Relaxed structures from a DFT study of a stack of amorphous HfO2 on amorphous InGa3Zn2O8

They can include metastable forms and reference structures, such as a clean host or a free molecule. Learned potentials proposed many of the starting structures, and made any amorphous part.

A periodic cell (Ga30Hf40In10O160Zn20), relaxed in r2SCAN:
260
Lattice="11 0 0 0 11 0 0 0 25.96" pbc="T T T"
O 6.266 8.392 0.011
Ga 0.862 4.84 0.184
O 0.634 1.333 0.387
Ga 1.802 9.361 0.553
O 4.51 5.736 0.736
O 4.276 10.984 0.663
O 0.485 8.091 0.844
O 10.27 5.833 0.945
O 3.434 8.451 0.911
Zn 4.77 1.882 0.984
In 9.744 2.432 1.097
O 7.697 9.959 1.312
Zn 7.286 0.848 1.707
O 1.825 5.51 1.669
O 7.174 5.853 1.704
Zn 7.071 7.965 1.781
In 9.789 9.798 1.819
O 1.052 10.371 1.948
Ga 1.41 1.292 2.136
O 6.219 2.615 2.137
Zn 5.703 4.567 2.07
Ga 4.496 9.767 2.092
O 3.162 2.026 2.183
Ga 0.504 6.774 2.266
O 9.013 7.773 2.338
O 0.594 3.033 2.388
O 9.343 0.849 2.469
Ga 8.889 5.609 2.525
In 3.465 6.759 2.46
O 8.899 3.72 2.553
Zn 2.627 3.84 2.7
O 5.226 8.072 2.858
O 5.772 0.051 2.979
O 1.711 7.849 3.156
O 4.238 4.894 3.376
O 3.349 10.158 3.489
Zn 7.549 2.865 3.618
O 10.586 5.799 3.558
Zn 4.059 1.006 3.706
Ga 1.508 9.655 3.735
Ga 0.16 4.071 3.888
O 10.309 9.63 3.979
O 1.175 0.755 4.072
O 8.17 6.04 4.288
In 10.086 0.788 4.501
In 9.057 7.942 4.49
Ga 6.746 10.641 4.465
O 1.895 4.273 4.567
Ga 5.444 7.87 4.713
O 7.097 8.876 4.693
O 8.021 0.963 4.934
O 3.471 6.893 4.877
O 10.236 2.963 5.031
O 6.604 3.546 5.1
Ga 3.468 5.042 5.166
O 3.684 1.972 5.267
Ga 7.213 5.179 5.55
O 1.621 9.314 5.597
O 5.89 6.424 5.72
O 5.867 0.233 5.972
In 1.907 1.24 6.02
Ga 2.757 8.017 6.128
Zn 5.064 2.892 6.174
O 4.574 8.682 6.345
O 9.736 7.895 6.455
O 10.814 0.322 6.554
Zn 0.012 9.314 6.682
Ga 7.453 1.1 6.762
Ga 10.443 3.394 6.801
O 4.077 4.521 6.844
Ga 4.742 10.371 7.113
O 1.057 2.651 7.313
O 10.535 5.142 7.292
O 7.938 5.183 7.273
O 3.035 0.013 7.396
Zn 5.658 7.224 7.416
O 6.313 2.314 7.573
O 9.089 2.309 7.568
Ga 9.119 6.609 7.62
O 2.037 7.423 7.712
O 8.314 10.748 7.779
Ga 9.928 0.624 8.207
O 7.406 7.639 8.231
Zn 0.93 5.874 8.277
O 5.78 10.396 8.615
In 7.693 3.597 8.673
O 0.393 9.817 8.658
Ga 4.208 4.658 8.779
O 4.549 6.647 8.887
Ga 7.448 9.413 8.855
Ga 2.198 10.332 8.899
Zn 1.769 2.655 9.021
O 3.77 2.86 9.148
Zn 5.465 1.526 9.178
O 10.205 6.899 9.208
Ga 2.853 7.384 9.45
O 6.013 4.614 9.588
O 2.37 5.459 9.598
O 3.464 9.172 9.572
O 1.948 0.772 9.97
O 9.913 1.003 10.039
Ga 10.721 8.689 10.014
O 7.18 2.038 10.082
O 8.947 9.328 10.128
In 6.33 6.636 10.189
O 8.869 4.156 10.44
O 6.428 8.827 10.485
O 1.341 7.837 10.6
Ga 9.561 5.868 10.675
Ga 4.869 9.884 10.674
O 4.84 0.706 10.785
O 1.137 3.141 10.762
Ga 8.309 0.922 11.012
Zn 0.493 0.447 11.146
In 3.312 1.997 11.208
O 8.154 6.854 11.186
Ga 1.848 4.806 11.414
Zn 7.216 3.465 11.54
O 3.546 4.027 11.687
O 10.98 5.325 11.688
Ga 7.957 8.799 11.689
O 5.08 6.689 11.865
O 0.087 9.606 11.856
In 10.268 3.143 12.016
O 7.695 10.673 12.212
O 4.519 9.372 12.39
O 8.345 2.099 12.498
Ga 4.736 5.068 12.525
Ga 1.141 8.045 12.494
O 10.974 1.291 12.82
O 2.113 6.326 12.82
O 2.806 0.939 12.926
O 6.243 4.131 12.97
Zn 5.693 8.061 13.193
O 1.286 3.724 13.333
O 10.591 7.412 13.405
O 7.597 8.239 13.383
Zn 10.369 10.406 13.467
Zn 3.46 10.224 13.636
O 9.708 4.198 13.808
Hf 0.249 5.524 13.87
Hf 7.411 0.804 14.083
Hf 1.555 1.941 14.101
O 2.109 8.623 14.059
O 4.301 5.245 14.373
Zn 8.923 7.452 14.538
O 5.723 2.025 14.696
Hf 3.18 6.927 14.709
O 8.921 10.675 14.732
Hf 5.745 4.018 15.037
O 4.919 7.947 14.97
O 0.533 10.802 15.05
O 8.46 2.136 15.334
O 6.123 10.615 15.267
O 1.66 5.673 15.366
O 3.024 2.439 15.496
O 3.304 10.576 15.531
O 7.333 5.064 15.587
O 10.072 5.955 15.613
O 0.387 2.204 15.755
Hf 9.137 4.085 15.807
Hf 9.936 0.851 16.104
Hf 4.6 0.992 16.108
O 7.949 7.883 16.159
Hf 1.565 9.465 16.152
Hf 6.164 8.864 16.425
O 2.699 7.675 16.602
O 10.992 8.114 16.702
O 5.407 3.94 17.021
Hf 1.824 2.995 17.149
O 10.957 4.126 17.058
Hf 0.685 6.213 17.081
O 5.473 7.184 17.548
O 10.118 10.386 17.498
O 5.945 1.205 17.608
O 8.438 4.273 17.718
Hf 9.133 8.496 17.741
Hf 6.848 5.629 17.797
O 9.512 1.836 17.881
O 3.493 1.878 17.889
O 4.94 9.71 17.927
O 7.492 9.702 17.898
O 2.146 10.1 17.893
O 2.184 4.829 18.014
Hf 3.682 8.08 18.434
O 1.039 1.786 18.558
O 8.235 6.848 18.683
Hf 5.274 2.843 18.795
Hf 10.051 3.65 18.9
O 10.749 5.769 18.907
O 1.651 7.516 18.985
Hf 6.402 10.937 19.213
Hf 10.064 0.419 19.251
Hf 2.67 0.503 19.316
O 6.07 4.772 19.412
O 10.132 8.441 19.544
O 3.834 6.458 19.674
O 6.914 2.097 19.791
Hf 1.777 5.623 19.921
O 4.625 0.931 19.988
O 3.25 9.421 20.092
O 8.354 10.807 20.119
O 0.768 10.791 20.179
O 0.725 3.902 20.323
O 8.853 4.529 20.27
O 4.183 3.441 20.428
Hf 9.458 6.504 20.446
O 9.852 2.084 20.458
Hf 0.964 8.774 20.512
O 6.131 9.743 20.925
O 2.359 1.604 21.131
Hf 4.74 5.322 21.173
Hf 7.611 3.251 21.28
O 0.404 6.791 21.27
O 8.048 7.686 21.319
Hf 0.553 2.287 21.526
O 2.656 5.588 21.746
Hf 8.091 9.63 21.806
Hf 4.364 9.043 21.863
O 10.259 9.468 21.932
Hf 4.208 2.007 21.994
O 6.638 4.9 21.976
O 5.287 7.177 22.015
O 2.277 8.437 22.15
O 6.225 2.135 22.5
O 9.134 5.723 22.487
O 4.227 10.961 22.521
O 8.705 2.798 22.928
O 4.24 3.967 22.898
Hf 7.228 6.677 22.948
O 0.481 3.469 23.124
Hf 1.626 6.76 23.075
O 0.421 0.93 23.229
O 7.166 8.715 23.479
O 8.656 10.76 23.487
Hf 10.652 10.148 23.738
Hf 9.663 4.361 23.854
O 3.168 1.712 24.018
O 0.328 8.203 23.971
O 4.263 8.918 24.015
Hf 7.104 2.201 24.402
O 3.092 6.351 24.408
O 0.302 5.785 24.509
O 5.783 5.959 24.464
Hf 3.922 10.858 24.557
O 6.068 0.311 24.695
Hf 1.269 2.166 24.666
O 8.444 6.635 24.746
Hf 4.137 4.474 24.781
O 8.018 3.95 25.025
O 1.916 10.3 24.954
Hf 7.486 9.945 25.143
O 5.422 3 25.402
Hf 10.182 7.353 25.392
Hf 4.62 7.45 25.357
O 10.666 3.489 25.522
O 2.325 3.815 25.472
O 9.591 9.417 25.497
Zn 7.201 5.494 25.803
O 8.21 1.301 25.888

A periodic cell (Ga30Hf40In10O160Zn20), relaxed in HSE06:
260
Lattice="11 0 0 0 11 0 0 0 25.96" pbc="T T T"
O 6.253 8.405 0.013
Ga 0.856 4.852 0.163
O 0.636 1.347 0.4
Ga 1.792 9.37 0.563
O 4.499 5.752 0.732
O 4.285 10.991 0.665
O 10.266 5.851 0.931
O 0.464 8.112 0.851
O 3.424 8.463 0.908
Zn 4.762 1.892 0.993
In 9.755 2.439 1.109
O 7.712 9.966 1.29
O 1.815 5.516 1.649
Zn 7.293 0.85 1.692
O 7.175 5.852 1.702
Zn 7.065 7.969 1.776
In 9.78 9.8 1.828
O 1.041 10.379 1.958
Ga 1.404 1.292 2.15
O 6.215 2.622 2.14
Zn 5.694 4.581 2.072
Ga 4.49 9.775 2.092
O 3.151 2.03 2.192
Ga 0.501 6.775 2.254
O 0.589 3.026 2.404
In 3.457 6.766 2.446
O 8.998 7.781 2.353
O 9.345 0.854 2.474
O 8.904 3.732 2.549
Ga 8.886 5.621 2.531
Zn 2.607 3.849 2.697
O 5.207 8.078 2.859
O 5.771 0.051 2.978
O 1.715 7.847 3.136
O 4.216 4.914 3.366
O 10.588 5.796 3.538
O 3.339 10.167 3.479
Zn 7.545 2.884 3.611
Zn 4.046 1.01 3.71
Ga 1.507 9.651 3.731
Ga 0.149 4.072 3.891
O 10.286 9.634 3.975
O 1.166 0.752 4.09
O 8.185 6.046 4.3
In 10.081 0.785 4.504
In 9.034 7.957 4.496
Ga 6.739 10.646 4.463
O 1.885 4.284 4.564
Ga 5.428 7.873 4.71
O 7.079 8.881 4.681
O 8.021 0.95 4.946
O 3.468 6.901 4.882
O 10.242 2.96 5.037
O 6.603 3.566 5.093
Ga 3.451 5.057 5.157
O 3.68 1.957 5.285
Ga 7.214 5.192 5.556
O 1.601 9.292 5.584
O 5.895 6.437 5.717
O 5.86 0.231 5.97
In 1.9 1.246 6.024
Ga 2.754 8.023 6.128
Zn 5.064 2.906 6.169
O 4.565 8.689 6.338
O 9.721 7.897 6.451
O 10.796 0.32 6.562
Zn 0.006 9.316 6.688
Ga 7.435 1.092 6.761
Ga 10.442 3.396 6.804
O 4.068 4.531 6.831
Ga 4.733 10.374 7.108
O 1.044 2.633 7.321
O 10.538 5.141 7.29
O 7.943 5.184 7.274
Zn 5.654 7.232 7.415
O 3.02 10.999 7.386
O 6.316 2.316 7.571
O 9.085 2.326 7.576
Ga 9.12 6.609 7.618
O 2.046 7.421 7.709
O 8.297 10.76 7.787
Ga 9.902 0.648 8.196
O 7.4 7.644 8.228
Zn 0.924 5.891 8.275
O 5.772 10.391 8.604
In 7.685 3.604 8.678
O 0.41 9.798 8.664
Ga 4.209 4.669 8.766
O 4.543 6.656 8.89
Ga 7.443 9.411 8.851
Ga 2.198 10.336 8.902
Zn 1.778 2.656 9.024
Zn 5.471 1.536 9.183
O 3.77 2.877 9.153
O 10.197 6.891 9.21
Ga 2.849 7.388 9.446
O 6.011 4.637 9.556
O 2.37 5.461 9.596
O 3.453 9.175 9.584
O 1.952 0.777 9.972
O 9.901 0.988 10.028
Ga 10.723 8.685 10.011
O 7.175 2.058 10.095
O 8.947 9.317 10.121
In 6.321 6.639 10.19
O 8.865 4.158 10.443
O 6.424 8.831 10.477
O 1.337 7.824 10.601
Ga 9.555 5.864 10.678
Ga 4.864 9.883 10.672
O 4.825 0.703 10.77
O 1.123 3.149 10.762
Ga 8.309 0.94 11.011
Zn 0.48 0.445 11.13
In 3.315 1.996 11.206
O 8.145 6.855 11.166
Ga 1.844 4.808 11.402
Zn 7.253 3.479 11.57
O 3.531 4.017 11.698
O 10.975 5.324 11.693
Ga 7.952 8.808 11.671
O 0.092 9.598 11.848
O 5.095 6.665 11.872
In 10.291 3.146 12.04
O 7.696 10.689 12.203
O 4.527 9.371 12.385
O 8.377 2.101 12.499
Ga 4.729 5.051 12.531
Ga 1.139 8.033 12.491
O 0.002 1.289 12.819
O 2.11 6.318 12.82
O 2.828 0.953 12.927
O 6.224 4.105 12.981
Zn 5.699 8.056 13.187
O 1.278 3.718 13.344
O 10.599 7.407 13.41
O 7.605 8.246 13.359
Zn 10.397 10.414 13.466
Zn 3.458 10.221 13.625
O 9.71 4.2 13.813
Hf 0.256 5.521 13.872
Hf 7.425 0.796 14.089
Hf 1.575 1.94 14.105
O 2.114 8.614 14.053
O 4.302 5.239 14.376
Zn 8.927 7.47 14.525
O 5.742 2.018 14.719
Hf 3.184 6.924 14.708
O 8.936 10.679 14.725
O 4.928 7.934 14.967
Hf 5.736 4.009 15.051
O 0.539 10.784 15.061
O 8.486 2.127 15.335
O 6.135 10.61 15.272
O 1.665 5.682 15.366
O 3.043 2.439 15.501
O 3.306 10.576 15.525
O 7.327 5.045 15.6
O 10.082 5.941 15.617
O 0.419 2.181 15.765
Hf 9.137 4.083 15.81
Hf 9.952 0.841 16.106
Hf 4.611 0.976 16.114
O 7.965 7.891 16.152
Hf 1.581 9.45 16.155
Hf 6.17 8.848 16.429
O 2.717 7.676 16.599
O 0.003 8.102 16.714
O 5.414 3.939 17.039
O 10.959 4.107 17.058
Hf 0.68 6.191 17.079
Hf 1.834 2.979 17.154
O 10.105 10.375 17.499
O 5.949 1.194 17.616
O 5.491 7.171 17.553
O 8.448 4.265 17.723
Hf 9.137 8.484 17.744
Hf 6.849 5.603 17.812
O 9.534 1.827 17.881
O 3.501 1.865 17.887
O 4.944 9.695 17.919
O 7.487 9.678 17.905
O 2.159 10.085 17.893
O 2.175 4.821 18.009
Hf 3.689 8.066 18.437
O 1.058 1.767 18.559
O 8.242 6.833 18.683
Hf 5.277 2.823 18.806
Hf 10.062 3.639 18.905
O 10.757 5.753 18.915
O 1.663 7.504 18.99
Hf 10.073 0.411 19.25
Hf 6.405 10.922 19.212
Hf 2.675 0.489 19.315
O 6.092 4.738 19.434
O 10.135 8.422 19.547
O 3.836 6.429 19.663
O 6.912 2.082 19.804
Hf 1.779 5.614 19.919
O 4.626 0.924 19.985
O 3.267 9.405 20.09
O 8.361 10.795 20.11
O 0.778 10.773 20.171
O 0.736 3.888 20.323
O 8.869 4.514 20.282
O 9.882 2.067 20.45
O 4.192 3.432 20.437
Hf 9.458 6.497 20.447
Hf 0.965 8.761 20.509
O 6.137 9.742 20.923
O 2.367 1.587 21.132
Hf 4.73 5.318 21.182
Hf 7.581 3.271 21.278
O 0.406 6.784 21.27
O 8.056 7.683 21.325
Hf 0.567 2.275 21.526
O 2.655 5.593 21.744
Hf 8.095 9.627 21.799
Hf 4.371 9.048 21.867
O 10.264 9.466 21.929
Hf 4.209 2.002 22
O 6.624 4.915 21.986
O 5.279 7.18 22.007
O 2.279 8.436 22.14
O 6.218 2.153 22.512
O 9.121 5.725 22.499
O 4.24 10.963 22.531
O 8.691 2.801 22.91
O 4.228 3.966 22.9
Hf 7.22 6.687 22.95
O 0.482 3.454 23.125
Hf 1.627 6.768 23.07
O 0.423 0.929 23.237
O 7.14 8.729 23.458
O 8.661 10.744 23.483
Hf 10.653 10.146 23.733
Hf 9.671 4.343 23.832
O 3.166 1.707 24.022
O 0.343 8.21 23.976
O 4.252 8.923 24.016
Hf 7.096 2.224 24.41
O 3.088 6.356 24.408
O 0.293 5.79 24.495
O 5.773 5.973 24.466
Hf 3.927 10.86 24.564
O 6.084 0.322 24.707
Hf 1.271 2.166 24.674
O 8.425 6.704 24.749
Hf 4.132 4.487 24.776
O 8.015 3.984 24.988
O 1.925 10.314 24.973
Hf 7.488 9.934 25.127
O 5.414 3.018 25.408
Hf 10.182 7.361 25.385
Hf 4.611 7.459 25.359
O 10.663 3.494 25.523
O 2.319 3.821 25.461
O 9.596 9.424 25.487
Zn 7.218 5.521 25.793
O 8.217 1.356 25.897
